Relaxed structures from a DFT study of Li on W's site at the top of the slip by 1/2[1-11] on (110) in W (Im-3m)

They can include metastable forms and reference structures, such as a clean host or a free molecule. Learned potentials proposed many of the starting structures, and made any amorphous part.

A guest at one site (LiW119), relaxed in r2SCAN with the slip held:
120
Lattice="7.3183 -5.1748 0 1.8296 10.3497 0 0.4574 -1.2937 22.5901" pbc="T T T"
W 5.49 -3.882 1.031
W 1.829 -1.294 1.031
W 4.575 -1.294 1.029
W 7.318 -1.294 1.031
W 0.915 1.294 1.032
W 3.659 1.293 1.031
W 6.403 1.294 1.033
W 2.745 3.882 1.029
W 5.488 3.881 1.032
W 8.233 3.881 1.03
W 1.83 6.468 1.032
W 4.574 6.469 1.034
W 7.32 -5.174 3.278
W 3.659 -2.588 3.275
W 6.402 -2.586 3.276
W 2.747 -0.001 3.275
W 5.489 0.001 3.275
W 8.235 -0.001 3.277
W 1.828 2.586 3.278
W 4.571 2.589 3.277
W 7.318 2.589 3.276
W 3.659 5.173 3.278
W 6.406 5.174 3.277
W 2.742 7.763 3.277
W 5.486 -3.878 5.516
W 1.834 -1.296 5.516
W 4.574 -1.294 5.527
W 7.314 -1.292 5.516
W 0.915 1.294 5.512
W 3.661 1.291 5.515
W 6.404 1.296 5.513
W 2.742 3.88 5.521
W 5.489 3.881 5.522
W 8.236 3.883 5.521
W 1.829 6.469 5.518
W 4.573 6.467 5.513
W 3.666 -2.59 7.746
W 5.483 0.004 7.746
W 7.313 -5.179 7.751
W 6.43 -2.608 7.77
W 2.717 0.02 7.77
W 8.229 0.002 7.75
W 1.834 2.592 7.751
W 4.575 2.584 7.753
W 7.317 2.581 7.754
W 3.661 5.181 7.752
W 6.401 5.177 7.752
W 2.748 7.76 7.75
Li 0.919 1.295 9.939
W 5.493 -3.875 10.027
W 1.837 -1.315 9.976
W 4.574 -1.291 9.957
W 7.309 -1.277 9.978
W 3.655 1.286 10.028
W 6.419 1.29 10.003
W 2.719 3.856 9.979
W 5.487 3.882 9.981
W 8.258 3.907 9.98
W 1.83 6.467 10.009
W 4.558 6.473 10.002
W 6.855 -3.871 12.359
W 3.197 -1.27 12.393
W 5.953 -1.316 12.4
W 2.29 1.284 12.36
W 5.038 1.296 12.437
W 7.771 1.284 12.441
W 1.383 3.891 12.419
W 4.12 3.881 12.407
W 6.857 3.879 12.41
W 3.208 6.48 12.438
W 5.941 6.465 12.438
W 2.274 9.046 12.419
W 5.034 -2.587 14.645
W 7.776 -2.593 14.643
W 1.373 0.005 14.642
W 4.112 0 14.645
W 6.864 -0.006 14.665
W 3.197 2.593 14.654
W 5.943 2.59 14.662
W 8.687 2.589 14.665
W 2.292 5.172 14.665
W 5.034 5.173 14.661
W 7.782 5.169 14.654
W 4.113 7.768 14.665
W 6.861 -3.879 16.886
W 3.203 -1.293 16.89
W 5.945 -1.294 16.89
W 2.286 1.292 16.886
W 5.03 1.294 16.892
W 7.775 1.293 16.895
W 1.373 3.879 16.894
W 4.116 3.879 16.894
W 6.862 3.883 16.893
W 3.203 6.469 16.895
W 5.947 6.468 16.893
W 2.287 9.058 16.895
W 5.033 -2.587 19.134
W 7.775 -2.589 19.132
W 1.373 0.002 19.132
W 4.115 0 19.134
W 6.861 -0.001 19.133
W 3.202 2.588 19.134
W 5.946 2.586 19.135
W 8.691 2.588 19.135
W 2.286 5.174 19.135
W 5.032 5.176 19.134
W 7.776 5.175 19.135
W 4.116 7.762 19.135
W 6.862 -3.882 21.379
W 3.201 -1.293 21.379
W 5.946 -1.295 21.379
W 2.287 1.294 21.38
W 5.033 1.293 21.379
W 7.776 1.293 21.38
W 1.371 3.881 21.379
W 4.116 3.881 21.38
W 6.86 3.881 21.38
W 3.203 6.469 21.38
W 5.946 6.468 21.38
W 2.287 9.056 21.379

A guest at one site (LiW119), relaxed in r2SCAN with the slip held:
120
Lattice="7.3183 -5.1748 0 1.8296 10.3497 0 0.4574 -1.2937 22.5901" pbc="T T T"
W 5.488 -3.88 1.034
W 1.831 -1.295 1.033
W 4.574 -1.293 1.03
W 7.321 -1.295 1.033
W 0.913 1.292 1.034
W 3.657 1.295 1.034
W 6.403 1.294 1.033
W 2.744 3.88 1.033
W 5.491 3.879 1.034
W 8.234 3.882 1.033
W 1.827 6.47 1.033
W 4.574 6.468 1.03
W 7.319 -5.175 3.276
W 3.659 -2.587 3.287
W 6.401 -2.586 3.271
W 2.747 -0.003 3.272
W 5.49 0.001 3.273
W 8.233 0 3.279
W 1.828 2.584 3.282
W 4.573 2.588 3.28
W 7.32 2.591 3.282
W 3.658 5.174 3.274
W 6.401 5.177 3.272
W 2.748 7.76 3.27
W 5.509 -3.897 5.539
W 1.81 -1.279 5.54
W 4.573 -1.297 5.506
W 7.315 -1.293 5.514
W 0.919 1.299 5.508
W 3.661 1.29 5.514
W 6.4 1.288 5.515
W 2.748 3.887 5.515
W 5.486 3.885 5.514
W 8.231 3.876 5.507
W 1.832 6.468 5.514
W 4.575 6.471 5.507
Li 7.315 -5.177 7.732
W 3.659 -2.588 7.741
W 6.399 -2.576 7.745
W 5.491 -0.003 7.746
W 8.234 0 7.748
W 1.814 2.566 7.737
W 4.574 2.588 7.746
W 7.334 2.609 7.737
W 3.657 5.177 7.747
W 2.75 7.751 7.745
W 2.757 -0.001 7.75
W 6.392 5.176 7.751
W 5.511 -3.895 9.937
W 1.807 -1.281 9.94
W 4.565 -1.294 10.003
W 7.323 -1.295 9.987
W 0.903 1.304 9.996
W 3.665 1.292 9.977
W 6.402 1.293 9.983
W 2.746 3.882 9.985
W 5.483 3.881 9.98
W 8.245 3.873 9.996
W 1.823 6.472 9.985
W 4.583 6.467 10.004
W 6.861 -3.877 12.409
W 3.196 -1.299 12.407
W 5.949 -1.287 12.427
W 2.287 1.291 12.413
W 5.03 1.292 12.418
W 7.777 1.295 12.415
W 1.371 3.879 12.416
W 4.118 3.884 12.42
W 6.86 3.882 12.417
W 3.2 6.462 12.426
W 5.953 6.474 12.404
W 2.284 9.052 12.408
W 5.031 -2.588 14.657
W 7.778 -2.589 14.661
W 1.373 -0.002 14.654
W 4.116 0 14.659
W 6.863 0 14.662
W 3.201 2.586 14.659
W 5.947 2.588 14.66
W 8.69 2.589 14.662
W 2.285 5.175 14.663
W 5.031 5.175 14.661
W 7.775 5.177 14.656
W 4.117 7.762 14.657
W 6.861 -3.881 16.894
W 3.201 -1.293 16.895
W 5.946 -1.294 16.895
W 2.287 1.293 16.896
W 5.031 1.294 16.895
W 7.775 1.294 16.897
W 1.372 3.88 16.897
W 4.117 3.881 16.895
W 6.86 3.882 16.896
W 3.202 6.469 16.897
W 5.946 6.469 16.895
W 2.287 9.056 16.893
W 5.031 -2.588 19.137
W 7.774 -2.587 19.137
W 1.372 0 19.136
W 4.117 0 19.137
W 6.861 0 19.137
W 3.202 2.587 19.136
W 5.945 2.588 19.138
W 8.691 2.588 19.137
W 2.288 5.175 19.137
W 5.032 5.175 19.137
W 7.776 5.174 19.135
W 4.117 7.763 19.136
W 6.861 -3.882 21.382
W 3.201 -1.293 21.382
W 5.945 -1.294 21.384
W 2.287 1.294 21.381
W 5.031 1.293 21.382
W 7.776 1.294 21.381
W 1.372 3.881 21.382
W 4.117 3.881 21.384
W 6.861 3.881 21.382
W 3.202 6.469 21.382
W 5.946 6.468 21.38
W 2.288 9.056 21.383

A guest at one site (LiW119), relaxed in r2SCAN with the slip held:
120
Lattice="7.3183 -5.1748 0 1.8296 10.3497 0 0.4574 -1.2937 22.5901" pbc="T T T"
W 5.487 -3.879 1.029
W 1.833 -1.294 1.028
W 4.574 -1.293 1.043
W 7.315 -1.293 1.028
W 0.915 1.294 1.032
W 3.661 1.291 1.029
W 6.404 1.295 1.031
W 2.742 3.878 1.041
W 5.489 3.881 1.037
W 8.235 3.885 1.042
W 1.83 6.468 1.037
W 4.573 6.468 1.031
W 7.314 -5.181 3.264
W 3.66 -2.584 3.265
W 6.425 -2.603 3.296
W 2.724 0.015 3.297
W 5.488 -0.003 3.265
W 8.231 0 3.276
W 1.833 2.592 3.263
W 4.576 2.585 3.276
W 7.313 2.58 3.277
W 3.665 5.182 3.278
W 6.401 5.178 3.276
W 2.747 7.763 3.276
W 5.476 -3.877 5.511
W 1.835 -1.302 5.51
W 4.574 -1.294 5.508
W 7.312 -1.287 5.511
Li 0.917 1.298 5.506
W 3.671 1.289 5.51
W 6.403 1.291 5.509
W 2.728 3.858 5.506
W 5.489 3.88 5.512
W 8.249 3.904 5.507
W 1.829 6.468 5.51
W 4.574 6.471 5.509
W 6.427 -2.605 7.713
W 2.72 0.017 7.713
W 8.232 0 7.738
W 1.828 2.589 7.75
W 4.576 2.584 7.736
W 7.316 2.58 7.739
W 3.662 5.182 7.739
W 6.402 5.179 7.737
W 2.745 7.762 7.738
W 7.32 -5.176 7.752
W 3.663 -2.586 7.754
W 5.485 -0.001 7.753
W 5.492 -3.887 9.995
W 1.839 -1.292 9.987
W 4.575 -1.293 9.96
W 7.309 -1.295 9.986
W 0.915 1.292 9.985
W 3.657 1.299 9.994
W 6.404 1.295 9.986
W 2.745 3.877 9.968
W 5.487 3.881 9.968
W 8.232 3.885 9.967
W 1.83 6.468 9.978
W 4.573 6.467 9.987
W 6.86 -3.88 12.424
W 3.205 -1.292 12.416
W 5.945 -1.296 12.418
W 2.287 1.294 12.423
W 5.033 1.293 12.424
W 7.778 1.292 12.419
W 1.372 3.881 12.417
W 4.113 3.877 12.407
W 6.864 3.884 12.406
W 3.2 6.471 12.42
W 5.943 6.468 12.427
W 2.288 9.057 12.418
W 5.031 -2.587 14.664
W 7.775 -2.588 14.663
W 1.373 0 14.662
W 4.117 -0.001 14.663
W 6.862 -0.001 14.663
W 3.202 2.588 14.663
W 5.946 2.588 14.658
W 8.689 2.589 14.661
W 2.288 5.173 14.661
W 5.032 5.174 14.659
W 7.775 5.174 14.662
W 4.116 7.763 14.663
W 6.861 -3.882 16.897
W 3.201 -1.294 16.898
W 5.946 -1.293 16.898
W 2.287 1.294 16.898
W 5.033 1.294 16.897
W 7.776 1.294 16.897
W 1.372 3.882 16.898
W 4.117 3.88 16.897
W 6.859 3.882 16.898
W 3.202 6.468 16.897
W 5.946 6.468 16.898
W 2.287 9.056 16.898
W 5.031 -2.588 19.138
W 7.776 -2.587 19.14
W 1.372 0 19.14
W 4.116 0 19.139
W 6.861 0.001 19.142
W 3.202 2.588 19.137
W 5.946 2.587 19.139
W 8.69 2.587 19.138
W 2.288 5.175 19.139
W 5.031 5.175 19.142
W 7.776 5.174 19.139
W 4.116 7.762 19.14
W 6.859 -3.88 21.384
W 3.204 -1.295 21.384
W 5.946 -1.294 21.382
W 2.286 1.293 21.385
W 5.029 1.296 21.385
W 7.776 1.293 21.383
W 1.375 3.879 21.385
W 4.117 3.881 21.384
W 6.863 3.879 21.384
W 3.199 6.47 21.385
W 5.946 6.469 21.382
W 2.287 9.057 21.385

A guest at one site (LiW119), relaxed in r2SCAN with the slip held:
120
Lattice="7.3183 -5.1748 0 1.8296 10.3497 0 0.4574 -1.2937 22.5901" pbc="T T T"
W 4.573 -1.297 1.023
W 7.316 -1.294 1.035
W 0.92 1.299 1.023
W 3.66 1.291 1.034
W 6.398 1.287 1.034
W 2.75 3.888 1.034
W 5.487 3.884 1.034
W 8.229 3.877 1.022
W 1.831 6.468 1.034
W 4.575 6.472 1.023
W 5.511 -3.897 1.057
W 1.807 -1.278 1.058
Li 7.317 -5.179 3.27
W 3.659 -2.587 3.271
W 6.398 -2.58 3.271
W 2.758 -0.003 3.269
W 5.489 0 3.271
W 8.234 0 3.272
W 1.813 2.563 3.271
W 4.574 2.588 3.272
W 7.335 2.613 3.271
W 3.659 5.175 3.271
W 6.391 5.181 3.27
W 2.749 7.756 3.272
W 5.51 -3.897 5.48
W 1.808 -1.278 5.48
W 4.573 -1.297 5.515
W 7.316 -1.294 5.504
W 0.919 1.299 5.515
W 3.66 1.291 5.504
W 6.399 1.287 5.504
W 2.749 3.888 5.505
W 5.488 3.884 5.505
W 8.228 3.876 5.515
W 1.832 6.469 5.504
W 4.575 6.472 5.516
W 7.319 -5.175 7.739
W 3.659 -2.587 7.726
W 6.4 -2.586 7.746
W 2.747 -0.004 7.745
W 5.489 0 7.74
W 8.233 0 7.736
W 1.829 2.583 7.731
W 4.574 2.587 7.735
W 7.319 2.591 7.731
W 3.658 5.175 7.74
W 6.401 5.179 7.746
W 2.748 7.761 7.747
W 5.487 -3.881 9.98
W 1.832 -1.295 9.98
W 4.575 -1.295 9.987
W 7.322 -1.297 9.979
W 0.913 1.293 9.98
W 3.658 1.297 9.981
W 6.404 1.295 9.98
W 2.743 3.881 9.981
W 5.49 3.878 9.98
W 8.235 3.88 9.98
W 1.826 6.473 9.982
W 4.574 6.468 9.987
W 6.861 -3.879 12.419
W 3.2 -1.292 12.423
W 5.945 -1.293 12.417
W 2.287 1.292 12.421
W 5.032 1.293 12.417
W 7.776 1.291 12.42
W 1.373 3.88 12.418
W 4.116 3.881 12.417
W 6.86 3.882 12.42
W 3.203 6.47 12.422
W 5.947 6.468 12.422
W 2.287 9.057 12.418
W 5.031 -2.588 14.664
W 7.774 -2.586 14.663
W 1.371 0.001 14.664
W 4.118 0 14.664
W 6.861 0 14.662
W 3.202 2.587 14.663
W 5.945 2.588 14.664
W 8.69 2.587 14.662
W 2.288 5.174 14.663
W 5.032 5.175 14.664
W 7.776 5.174 14.662
W 4.117 7.763 14.663
W 6.861 -3.881 16.901
W 3.201 -1.293 16.9
W 5.946 -1.294 16.903
W 2.287 1.295 16.898
W 5.032 1.293 16.9
W 7.776 1.293 16.898
W 1.372 3.881 16.9
W 4.116 3.882 16.902
W 6.862 3.88 16.9
W 3.201 6.469 16.9
W 5.946 6.468 16.899
W 2.287 9.056 16.9
W 5.032 -2.587 19.139
W 7.778 -2.588 19.142
W 1.371 -0.001 19.142
W 4.114 0.002 19.142
W 6.861 0.001 19.142
W 3.201 2.587 19.142
W 5.948 2.586 19.142
W 8.691 2.588 19.142
W 2.285 5.177 19.142
W 5.031 5.175 19.139
W 7.774 5.176 19.141
W 4.119 7.761 19.141
W 6.858 -3.88 21.38
W 3.205 -1.296 21.38
W 5.947 -1.293 21.383
W 2.284 1.291 21.391
W 5.031 1.294 21.389
W 7.778 1.297 21.391
W 1.372 3.881 21.389
W 4.116 3.88 21.383
W 6.859 3.884 21.38
W 3.205 6.467 21.38
W 5.946 6.468 21.396
W 2.287 9.056 21.384

A guest at one site (LiW119), relaxed in r2SCAN with the slip held:
120
Lattice="7.3183 -5.1748 0 1.8296 10.3497 0 0.4574 -1.2937 22.5901" pbc="T T T"
W 5.476 -3.878 1.029
W 1.835 -1.302 1.028
W 4.574 -1.294 1.028
W 7.312 -1.286 1.028
Li 0.917 1.298 1.028
W 3.671 1.29 1.027
W 6.403 1.293 1.028
W 2.727 3.856 1.028
W 5.488 3.88 1.028
W 8.25 3.906 1.028
W 1.829 6.468 1.028
W 4.575 6.47 1.029
W 6.425 -2.603 3.243
W 2.723 0.015 3.243
W 7.313 -5.18 3.277
W 3.66 -2.584 3.277
W 5.488 -0.003 3.277
W 8.231 0 3.265
W 1.835 2.592 3.276
W 4.576 2.585 3.265
W 7.313 2.581 3.265
W 3.664 5.181 3.265
W 6.402 5.178 3.266
W 2.746 7.763 3.265
W 5.486 -3.878 5.509
W 1.832 -1.294 5.51
W 4.574 -1.294 5.495
W 7.316 -1.293 5.51
W 0.914 1.294 5.506
W 3.662 1.291 5.509
W 6.404 1.294 5.507
W 2.743 3.878 5.498
W 5.489 3.881 5.501
W 8.235 3.884 5.497
W 1.83 6.468 5.501
W 4.574 6.468 5.507
W 7.319 -5.173 7.739
W 3.659 -2.587 7.743
W 6.401 -2.586 7.74
W 2.747 -0.001 7.739
W 5.489 0 7.743
W 8.235 -0.002 7.738
W 1.83 2.587 7.739
W 4.572 2.589 7.738
W 7.319 2.589 7.74
W 3.659 5.174 7.74
W 6.405 5.173 7.739
W 2.741 7.763 7.737
W 5.488 -3.881 9.984
W 1.828 -1.294 9.983
W 4.574 -1.293 9.985
W 7.319 -1.293 9.984
W 0.914 1.292 9.982
W 3.659 1.294 9.982
W 6.404 1.295 9.977
W 2.747 3.879 9.987
W 5.49 3.882 9.984
W 8.232 3.881 9.987
W 1.829 6.468 9.982
W 4.573 6.469 9.978
W 6.862 -3.879 12.422
W 3.202 -1.295 12.421
W 5.947 -1.293 12.423
W 2.287 1.294 12.422
W 5.033 1.294 12.42
W 7.776 1.291 12.42
W 1.371 3.883 12.423
W 4.116 3.882 12.423
W 6.86 3.881 12.425
W 3.202 6.468 12.421
W 5.946 6.466 12.42
W 2.286 9.057 12.424
W 5.031 -2.587 14.666
W 7.776 -2.588 14.667
W 1.372 0 14.667
W 4.116 0.001 14.665
W 6.86 0.001 14.669
W 3.202 2.588 14.665
W 5.946 2.587 14.665
W 8.691 2.587 14.665
W 2.287 5.176 14.665
W 5.031 5.174 14.67
W 7.776 5.174 14.666
W 4.117 7.762 14.665
W 6.859 -3.88 16.903
W 3.203 -1.295 16.903
W 5.946 -1.294 16.899
W 2.287 1.293 16.903
W 5.029 1.296 16.903
W 7.776 1.294 16.902
W 1.374 3.879 16.903
W 4.117 3.881 16.903
W 6.863 3.879 16.903
W 3.199 6.47 16.903
W 5.946 6.469 16.899
W 2.288 9.057 16.903
W 7.773 -2.586 19.136
W 1.372 0 19.141
W 4.119 -0.003 19.136
W 6.862 0.002 19.139
W 3.199 2.584 19.149
W 5.946 2.587 19.146
W 8.693 2.591 19.149
W 2.287 5.175 19.145
W 5.03 5.173 19.14
W 7.774 5.177 19.137
W 4.12 7.761 19.137
W 5.031 -2.587 19.152
W 6.885 -3.897 21.409
W 3.179 -1.277 21.409
W 5.945 -1.297 21.373
W 2.292 1.299 21.373
W 5.033 1.291 21.385
W 7.77 1.286 21.385
W 1.37 3.882 21.386
W 4.122 3.889 21.386
W 6.859 3.884 21.385
W 3.204 6.468 21.386
W 5.948 6.472 21.374
W 2.281 9.05 21.374
